Relaxed structures: amorphous Ag24Sb13Si10Se53

A learned potential made each cell by melting and quenching, and DFT then relaxed it at 0 K.

A cell of the glass, with its volume free (Ag23Sb13Se52Si10), relaxed in r2SCAN+rVV10:
98
Lattice="13.6413 0 0 0 13.6413 0 0 0 13.6413" pbc="T T T"
Se 11.078 7.004 0.08
Se 7.454 5.646 0.211
Se 5.768 1.749 0.281
Sb 1.337 1.506 0.353
Se 6.526 11.479 0.845
Sb 12.016 9.97 1.102
Si 9.262 6.441 1.35
Ag 5.574 4.198 1.509
Se 9.452 1.185 1.729
Se 13.504 3.23 1.707
Si 2.865 9.99 1.75
Se 1.158 8.552 1.845
Ag 12.501 6.148 1.997
Se 4.823 8.829 1.964
Sb 8.792 12.269 1.986
Se 13.444 12.031 2.127
Ag 12.036 0.869 2.211
Se 3.115 5.14 2.181
Se 8.69 8.505 2.162
Sb 4.743 1.115 2.576
Se 9.951 4.788 2.751
Si 5.702 10.965 2.934
Si 1.353 4.164 3.247
Se 3.353 11.488 3.519
Ag 3.664 7.217 3.775
Se 6.362 13.126 3.792
Se 6.298 6.301 4.018
Se 10.611 10.499 3.976
Ag 8.4 1.736 4.078
Se 5.909 2.906 4.065
Si 12.434 11.793 4.146
Se 13.612 5.672 4.221
Si 7.693 8.042 4.174
Ag 1.084 8.073 4.558
Se 2.181 2.575 4.711
Se 6.794 10.038 4.848
Se 12.361 0.253 4.892
Sb 8.487 4.977 4.939
Se 13.366 10.226 5.596
Se 9.319 7.434 5.68
Se 10.809 3.349 5.844
Si 3.258 10.629 5.815
Ag 9.113 11.136 6.038
Se 3.243 8.404 6.086
Ag 6.118 0.982 6.215
Ag 4.338 3.367 6.206
Se 8.853 0.238 6.29
Sb 0.28 2.295 6.558
Se 1.382 11.611 6.595
Se 4.636 12.131 6.806
Sb 11.894 5.686 7.121
Ag 11.275 13.098 7.156
Se 7.268 3.306 7.434
Ag 11.399 10.082 7.458
Se 0.675 4.756 7.679
Se 2.013 1.007 7.956
Sb 9.672 2.284 7.96
Se 6.342 8.124 8.131
Ag 7.241 12.663 8.052
Ag 8.176 6.228 8.355
Se 4.103 3.935 8.723
Se 12.376 7.993 8.826
Se 9.061 10.756 8.762
Se 10.339 4.98 9.096
Ag 4.833 11.296 9.15
Sb 1.281 7.538 9.197
Se 12.402 12.101 9.188
Si 6.015 2.842 9.326
Ag 5.446 6.068 9.563
Si 7.56 9.277 9.683
Se 5.879 0.628 9.767
Se 12.617 2.122 9.809
Se 2.057 9.997 9.924
Sb 0.63 0.082 9.99
Ag 4.32 8.647 9.995
Ag 0.478 4.224 10.293
Se 6.967 4.051 10.994
Ag 10.487 11.827 10.997
Se 8.63 7.791 11.057
Ag 11.155 8.692 11.146
Se 6.281 10.523 11.1
Ag 11.674 5.757 11.246
Se 9.449 0.778 11.33
Ag 4.27 1.371 11.644
Se 0.614 6.506 11.575
Si 11.487 1.706 11.776
Se 2.208 2.913 12.019
Se 4.507 6.959 12.079
Ag 4.635 4.21 12.336
Se 12.95 10.278 12.297
Sb 1.714 9.226 12.464
Se 11.078 3.621 12.849
Se 12.84 0.276 12.974
Sb 6.676 8.154 12.978
Sb 8.507 2.594 13.108
Ag 2.341 5.645 13.39
Se 9.962 11.16 13.526
Se 2.869 11.376 13.587

A cell of the glass, with its volume free (Ag25Sb13Se54Si10), relaxed in r2SCAN+rVV10:
102
Lattice="13.792 0 0 0 13.792 0 0 0 13.792" pbc="T T T"
Se 1.25 6.167 0.115
Sb 4.711 11.007 0.23
Se 7.948 10.2 0.257
Ag 2.485 13.453 0.421
Se 9.265 6.249 0.557
Sb 12.445 6.658 0.612
Ag 6.867 7.342 0.717
Ag 1.731 8.717 0.837
Si 9.929 11.095 0.923
Se 4.593 8.571 1.238
Ag 0.719 11.35 1.194
Se 5.822 4.89 1.296
Se 0.9 1.431 1.456
Se 12.035 4.294 1.536
Se 6.343 1.387 1.663
Sb 2.95 2.896 1.917
Se 10.934 9.336 1.977
Se 9.838 12.941 2.232
Si 9.926 4.849 2.276
Se 1.597 5.247 2.276
Se 4.047 12.192 2.471
Sb 7.115 12.889 2.516
Se 9.301 2.646 2.551
Ag 4.01 5.943 2.85
Ag 8.599 8.109 2.833
Se 12.957 12.306 2.932
Se 0.478 8.702 3.289
Ag 5.87 9.113 3.377
Ag 2.469 10.351 3.402
Ag 1.623 13.304 3.354
Si 12.516 10.143 3.521
Se 9.543 5.94 4.191
Se 12.436 2.047 4.507
Si 8.113 2.352 4.517
Se 6.079 3.332 4.659
Se 7.582 10.265 4.837
Se 7.659 0.118 4.9
Se 13.372 5.862 4.976
Se 4.713 6.949 5.057
Ag 9.913 12.248 5.054
Ag 2.213 6.203 5.16
Se 3.278 0.031 5.408
Se 1.986 3.248 5.517
Ag 9.287 8.415 5.522
Se 11.481 10.02 5.535
Si 13.571 3.721 5.64
Sb 6.713 5.535 5.927
Se 3.857 10.069 5.862
Ag 11.896 7.476 6.338
Se 9.252 3.02 6.42
Se 0.58 11.223 6.391
Si 11.282 1.91 6.458
Si 2.733 11.909 6.577
Ag 1.73 9.021 7
Sb 1.631 1.104 7.219
Se 11.071 13.58 7.222
Sb 6.476 10.672 7.265
Se 9.624 6.706 7.589
Se 12.65 3.308 7.736
Se 2.36 6.675 7.748
Se 6.29 8.131 8.01
Se 6.466 0.245 8.241
Se 6.196 4.674 8.336
Se 9.017 10.495 8.291
Ag 12.992 12.021 8.523
Sb 13.79 7.649 8.608
Si 8.479 8.279 8.726
Se 3.042 12.656 8.677
Ag 7.828 2.522 8.792
Ag 9.203 0.041 8.997
Se 2.476 2.773 9.067
Ag 11.703 5.727 9.088
Ag 4.322 6.091 9.405
Se 12.014 9.767 9.583
Ag 5.07 2.507 9.732
Se 9.771 3.98 10.028
Ag 1.56 11.188 10.199
Si 6.149 13.172 10.325
Se 1.544 8.531 10.541
Se 5.844 10.875 10.495
Sb 11.332 2.043 10.638
Se 13.527 13.319 10.941
Se 8.774 7.957 10.97
Se 4.285 0.248 11.263
Sb 1.394 1.671 11.327
Sb 8.381 10.754 11.256
Ag 6.51 7.093 11.436
Se 8.114 13.575 11.437
Se 13.374 3.503 11.45
Se 6.56 3.633 11.738
Se 12.078 6.742 11.77
Sb 13.124 9.147 11.841
Se 4.15 6.539 11.953
Ag 8.756 5.061 12.154
Se 11.014 11.521 12.741
Si 4.993 4.698 13.005
Se 2.263 10.952 13.011
Se 10.573 1.692 13.1
Se 3.182 3.304 13.168
Ag 7.774 1.829 13.256
Sb 12.431 13.619 13.429
Ag 5.088 0.614 13.522

A cell of the glass, with its volume free (Ag23Sb13Se52Si10), relaxed in r2SCAN+rVV10:
98
Lattice="13.6215 0 0 0 13.6215 0 0 0 13.6215" pbc="T T T"
Ag 11.987 7.558 0.332
Ag 7.946 1.609 0.41
Se 5.87 12.921 0.365
Se 0.597 4.8 0.735
Se 0.275 9.385 0.863
Se 10.457 4.01 1.07
Ag 3.947 7.39 1.238
Si 5.875 10.817 1.202
Si 11.356 1.959 1.39
Se 10.03 8.959 1.363
Se 3.673 10.032 1.531
Ag 1.046 7.12 1.842
Se 6.392 5.026 2.033
Se 7.958 6.9 1.996
Sb 4.02 0.391 2.108
Ag 10.132 11.599 2.077
Se 9.66 0.64 2.154
Se 3.518 3.002 2.499
Ag 11.755 5.595 2.764
Ag 8.188 3.194 2.87
Sb 0.864 0.311 2.964
Se 7.142 10.735 3.045
Se 12.853 2.36 3.111
Se 12.76 12.016 3.279
Se 3.061 6.45 3.556
Ag 0.75 9.828 3.595
Se 6.313 1.382 3.661
Sb 6.691 8.222 3.83
Se 3.246 10.503 3.86
Se 12.395 8.06 3.999
Ag 0.533 5.97 4.401
Ag 10.378 1.735 4.54
Se 9.762 4.464 4.621
Se 9.945 10.994 4.717
Ag 2.044 3.548 4.751
Se 2.304 0.529 5.124
Ag 4.665 2.441 5.299
Sb 7.884 0.181 5.408
Sb 3.548 8.232 5.375
Si 11.765 12.023 5.388
Se 8.619 8.176 5.556
Se 5.985 5.255 5.703
Se 13.232 4.066 5.904
Se 5.917 12.058 5.987
Si 12.922 8.447 6.167
Ag 0.284 1.54 6.448
Se 11.554 0.357 6.509
Sb 8.456 5.706 6.482
Se 13.081 10.688 6.747
Ag 8.352 10.863 6.783
Se 1.337 7.704 6.88
Ag 9.854 3.017 7.015
Se 7.411 1.939 7.197
Se 3.359 3.446 7.363
Se 3.154 10.844 7.492
Se 11.491 7.268 7.593
Ag 2.183 13.441 7.614
Si 5.098 4.888 7.79
Ag 4.754 1.395 8.064
Si 5.197 11.517 8.084
Sb 13.171 5.178 8.221
Se 4.006 6.797 8.541
Se 6.481 9.651 8.633
Se 9.712 11.945 8.824
Ag 8.878 0.819 8.979
Se 11.325 3.504 9.056
Ag 12.755 1.355 9.163
Se 6.369 4.106 9.476
Ag 2.37 5.066 9.538
Sb 1.038 11.123 9.585
Se 5.464 13.147 9.646
Se 1.18 0.074 9.968
Ag 11.848 8.222 9.976
Sb 7.644 6.374 10.079
Sb 7.914 11.224 10.458
Sb 5.222 7.921 10.62
Se 9.254 8.906 11.031
Se 1.021 3.645 11.109
Se 12.681 10.315 11.299
Se 1.54 7.316 11.439
Se 9.147 1.62 11.501
Sb 11.083 13.586 11.483
Se 2.706 10.522 11.596
Ag 10.479 3.835 11.832
Se 11.77 6.149 11.782
Ag 4.01 13 11.79
Si 0.274 5.505 12.209
Si 0.858 9.326 12.335
Se 8.216 5.634 12.49
Se 4.441 6.084 12.686
Se 5.824 2.672 12.9
Se 9.305 12.011 13.007
Se 6.67 9.432 13.175
Si 9.015 9.725 13.155
Si 6.243 4.827 13.349
Se 12.604 0.949 13.399
Se 2.519 0.704 13.464
Sb 2.946 3.313 13.456

A cell of the glass, with its volume free (Ag25Sb13Se54Si10), relaxed in r2SCAN+rVV10:
102
Lattice="13.7014 0 0 0 13.7014 0 0 0 13.7014" pbc="T T T"
Se 6.369 7.615 0.104
Se 9.826 8.416 0.21
Se 1.18 3.906 0.324
Si 9.694 12.311 0.494
Ag 10.216 4.484 0.618
Ag 1.474 6.585 0.662
Se 1.809 12.633 0.83
Ag 12.576 2.597 0.9
Se 5.795 11.796 0.854
Se 9.231 0.759 1.173
Se 12.151 5.85 1.394
Ag 0.202 9.089 1.511
Se 2.908 9.252 1.814
Sb 5.002 4.826 2.005
Si 10.73 7.491 2.14
Sb 13.289 12.131 2.233
Ag 7.937 4.525 2.51
Se 9.453 11.302 2.534
Sb 3.709 11.667 2.495
Se 12.921 0.918 2.896
Se 3.779 1.34 3.073
Sb 2.433 3.897 3.099
Sb 7.187 12.483 3.096
Se 11.983 9.023 3.181
Se 1.423 6.484 3.366
Ag 12.626 4.504 3.455
Se 8.972 6.833 3.483
Se 5.304 6.989 3.577
Si 3.198 7.858 3.622
Se 10.251 3.098 3.811
Ag 1.471 0.624 4.213
Se 6.348 10.255 4.165
Se 7.02 2.678 4.352
Ag 8.844 9.275 4.826
Si 4.896 2.145 4.876
Se 2.633 12.26 5.404
Sb 11.27 1.297 5.54
Se 13.476 3.186 5.467
Se 3.646 3.938 5.613
Sb 0.201 11.694 5.635
Sb 9.366 4.753 5.671
Se 3.069 8.931 5.663
Se 0.694 9.076 5.757
Se 8.992 13.451 5.792
Ag 5.541 5.818 5.989
Se 11.485 6.333 6.108
Se 10.866 10.231 6.277
Se 5.405 0.473 6.408
Ag 6.882 10.777 6.537
Si 12.953 4.789 6.943
Ag 7.621 1.998 6.984
Se 1.22 5.887 7.055
Se 7.505 7.275 7.184
Se 1.654 1.484 7.302
Si 9.89 11.988 7.343
Se 10.204 2.827 7.492
Ag 5.195 8.489 7.476
Ag 10.093 8.147 7.757
Ag 13.467 13.572 7.844
Sb 3.394 13.39 7.971
Ag 2.426 3.822 8.314
Se 6.136 4.02 8.269
Sb 0.059 7.733 8.618
Se 8.185 11.287 8.654
Se 11.228 13.118 8.85
Ag 6.997 13.556 8.897
Si 7.182 5.938 9.023
Se 4.944 10.67 8.952
Se 12.264 4.102 9.076
Se 2.584 7.944 9.187
Ag 0.302 2.209 9.597
Ag 8.501 2.941 9.616
Si 3.079 10.03 10.041
Se 4.807 0.618 10.15
Ag 12.903 10.183 10.058
Se 1.345 11.496 10.052
Se 9.072 5.52 10.158
Se 5.444 6.76 10.26
Se 10.754 8.865 10.265
Se 13.551 5.769 10.432
Se 3.048 4.209 10.8
Ag 10.452 11.553 10.801
Sb 5.5 3.054 11.041
Se 8.006 1.031 11.288
Sb 6.254 8.944 11.474
Se 1.364 0.936 11.594
Ag 2.316 6.753 11.662
Sb 11.5 7.192 12.156
Se 3.816 9.671 12.181
Se 11.195 2.698 12.289
Ag 12.646 0.549 12.518
Si 2.381 2.73 12.506
Se 8.511 11.516 12.504
Ag 8.521 6.352 12.67
Se 0.259 8.302 12.663
Ag 5.887 13.658 12.722
Ag 1.058 10.845 12.753
Si 9.127 2.048 12.968
Se 4.419 2.272 13.475
Se 7.839 3.833 13.631
Se 4.374 6.257 13.612
Se 11.929 11.995 13.569

A cell of the glass, with its volume free (Ag23Sb13Se52Si10), relaxed in r2SCAN+rVV10:
98
Lattice="13.685 0 0 0 13.685 0 0 0 13.685" pbc="T T T"
Se 8.505 8.767 0.014
Se 6.233 13.005 0.337
Si 1.617 11.206 0.422
Ag 0.644 6.894 0.601
Si 2.346 2.893 0.914
Sb 10.088 4.166 0.91
Ag 13.003 0.282 0.965
Se 5.778 5.477 0.982
Se 2.19 9.139 1.145
Se 10.363 11.898 1.268
Se 0.049 2.919 1.408
Se 11.744 7.779 1.401
Se 8.698 2.061 1.595
Si 9.507 7.808 1.85
Se 1.995 12.817 1.978
Ag 4.617 0.087 2.148
Ag 6.164 2.835 2.232
Sb 7.979 11.04 2.159
Se 8.756 5.763 2.481
Se 3.604 2.697 2.772
Ag 11.704 10.189 2.796
Ag 3.933 5.404 2.985
Ag 0.572 8.87 3.243
Ag 2.973 10.736 3.279
Se 1.426 6.064 3.481
Se 12.258 0.342 3.564
Si 13.109 2.42 3.607
Se 8.998 9.089 3.68
Ag 0.353 11.834 3.735
Se 5.503 10.128 3.781
Se 11.289 3.729 3.949
Ag 8.114 1.979 4.145
Se 7.965 12.775 4.228
Se 5.665 6.586 4.549
Sb 11.772 6.269 4.636
Se 4.261 13.528 4.772
Si 5.94 12.01 5.057
Se 12.723 10.188 5.177
Se 0.887 2.612 5.346
Si 1.391 4.926 5.391
Se 2.486 9.296 5.44
Sb 11.038 12.322 5.821
Se 9.547 6.078 5.923
Ag 2.487 11.883 5.904
Se 9.907 1.414 6.013
Se 6.76 3.375 6.024
Ag 4.464 1.974 6.165
Sb 4.959 8.893 6.176
Si 5.465 5.243 6.297
Ag 9.78 8.5 6.451
Se 13.404 5.788 6.743
Se 3.261 4.49 6.802
Ag 0.467 8.286 6.767
Ag 12.201 2.718 6.9
Se 6.031 11.297 7.183
Se 12.611 13.597 7.537
Se 9.566 10.704 7.608
Se 8.595 0.519 7.779
Se 6.148 6.171 8.301
Ag 10.294 6.264 8.384
Se 2.388 12.51 8.464
Se 2.903 8.441 8.6
Se 5.093 1.231 8.723
Sb 7.34 2.622 8.763
Se 13.087 9.847 8.786
Se 10.721 3.73 8.886
Ag 1.907 1.251 9.074
Se 0.649 3.487 9.318
Ag 4.175 10.637 9.282
Si 10.869 10.059 9.375
Ag 10.663 0.397 9.456
Sb 3.82 6.218 9.528
Sb 0.05 12.3 9.551
Sb 12.84 6.939 10.324
Se 10.306 8 10.3
Si 12.299 3.377 10.468
Se 6.277 11.2 10.761
Se 10.432 11.632 10.923
Ag 2.304 9.251 11.041
Sb 5.456 0.039 11.136
Se 7.873 1.105 11.182
Ag 2.305 3.04 11.211
Se 5.006 3.815 11.254
Se 11.776 1.487 11.596
Se 4.697 7.375 11.778
Se 12.34 5.067 12.044
Ag 0.525 0.88 12.061
Se 0.131 8.386 12.145
Se 2.977 11.534 12.234
Se 8.737 4.484 12.261
Ag 7.34 6.691 12.647
Si 4.477 5.361 12.878
Sb 6.892 2.808 13.01
Se 2.833 1.267 13.118
Sb 11.142 10.05 13.138
Sb 5.306 10.744 13.186
Se 13.316 11.838 13.157
Se 2.231 4.942 13.385

A cell of the glass, with its volume free (Ag25Sb13Se54Si10), relaxed in r2SCAN+rVV10:
102
Lattice="13.726 0 0 0 13.726 0 0 0 13.726" pbc="T T T"
Ag 6.331 8.816 0.062
Ag 1.473 6.644 0.188
Se 10.646 8.946 0.189
Se 5.983 11.406 0.16
Se 12.548 5.11 0.256
Si 6.865 5.137 0.453
Si 6.607 1.498 0.755
Ag 13.062 12.314 0.807
Si 2.325 9.835 1.042
Sb 8.588 11.406 0.977
Se 4.464 0.976 1.09
Ag 11.467 2.768 1.263
Sb 10.191 6.263 1.318
Ag 0.675 3.353 1.471
Se 7.171 7.011 1.742
Se 0.513 8.69 1.687
Se 8.298 0.3 1.804
Se 2.806 5.075 1.949
Se 6.84 3.442 2.051
Se 11.073 11.851 2.642
Sb 5.377 12.02 2.591
Ag 4.979 6.586 2.969
Se 3.191 10.579 3.038
Se 10.05 4.09 3.12
Sb 11.6 0.588 3.276
Se 11.86 7.274 3.362
Se 0.226 13.119 3.353
Se 1.797 1.149 3.572
Ag 4.558 3.716 3.593
Sb 1.405 6.308 3.747
Se 7.099 10.291 3.703
Ag 4.628 0.932 3.782
Se 13.67 4.065 4.054
Si 11.691 5.205 4.224
Ag 8.174 0.508 4.476
Ag 4.064 8.809 4.733
Se 8.829 7.528 4.922
Se 0.283 9.679 4.929
Se 3.661 6.223 5.199
Sb 11.315 10.223 5.446
Se 10.465 0.75 5.643
Se 7.41 3.878 5.757
Si 6.848 11.095 5.835
Se 6.103 13.321 5.827
Si 1.985 1.145 5.887
Se 3.85 2.478 6
Se 2.586 12.607 6.068
Sb 6.78 6.436 6.376
Se 11.41 5.222 6.528
Ag 0.289 7.669 6.526
Ag 9.918 3.05 6.707
Si 10.065 7.119 6.754
Se 12.376 12.222 6.813
Se 0.202 1.969 6.964
Se 5.353 9.761 6.951
Se 8.753 11.021 7.062
Sb 0.837 10.905 7.156
Ag 3.131 7.727 7.281
Ag 8.334 0.094 7.388
Ag 2.992 4.487 7.639
Se 11.494 8.668 7.611
Ag 4.051 11.946 8.043
Sb 6.835 3.018 8.156
Se 0.837 5.874 8.225
Se 8.44 6.901 8.337
Ag 5.708 0.472 8.503
Ag 12.47 0.524 8.599
Se 5.38 5.079 8.692
Ag 7.528 9.629 8.917
Ag 1.287 2.667 9.244
Se 9.04 3.798 9.331
Se 9.877 0.159 9.47
Se 3.749 2.039 9.814
Se 3.715 7.822 9.827
Si 1.598 7.025 10.041
Se 1.778 12.725 9.986
Ag 7.674 12.556 10.09
Se 5.162 12.128 10.298
Se 11.657 6.528 10.516
Se 12.593 2.973 10.639
Se 0.436 8.942 10.686
Ag 6.165 6.275 10.906
Se 13.29 13.084 10.899
Ag 9.068 6.345 11.099
Sb 9.546 2.044 11.264
Se 7.464 8.618 11.329
Sb 2.756 10.112 11.399
Ag 5.239 3.303 11.497
Sb 9.956 9.497 11.506
Sb 3.558 0.207 11.641
Se 1.457 5.338 11.626
Si 12.832 5.08 11.697
Si 13.299 1.32 12.178
Se 6.982 1.391 12.199
Se 9.301 11.945 12.239
Se 4.971 5.291 13.019
Ag 13.078 8.488 13.03
Se 8.819 4.683 13.095
Se 1.468 1.831 13.182
Se 11.557 0.691 13.443
Se 3.596 8.483 13.43
Se 1.713 11.631 13.512
